Relaxed point defects in Rh3Ga2Ge5 (I4/mmm)

Each is one defect in a periodic cell, named by the atoms that it adds and removes. Nearby atoms may have rearranged, and its site needn't be the most stable one. Unless it was free, the lattice is the bulk crystal's, which may come from another functional.

One interstitial H atom (Ga4Ge10HRh6), relaxed in r2SCAN with the lattice free:
21
Lattice="4.3531 -4.3792 4.3034 4.3677 4.3677 4.2764 -4.3792 4.3531 4.3033" pbc="T T T"
Rh 0.016 -0.009 2.913
H 1.188 1.162 3.094
Rh 4.364 1.356 4.291
Rh -1.386 4.342 4.287
Rh 1.382 4.339 4.291
Ga 2.177 -0.11 4.438
Ga -0.085 2.152 4.438
Ge 2.93 2.905 5.708
Ge 2.928 5.791 5.697
Ge 4.38 -0.026 6.451
Ge -0.001 4.355 6.451
Ge 1.447 1.422 7.11
Ge 7.268 1.412 7.172
Ge 1.438 7.243 7.172
Ge -1.436 7.271 7.168
Ga 4.367 2.178 8.584
Rh -0.012 2.942 8.59
Ga 2.203 4.342 8.584
Ge 1.486 1.461 9.888
Rh 4.347 4.322 9.998
Ge 1.438 7.256 10.001
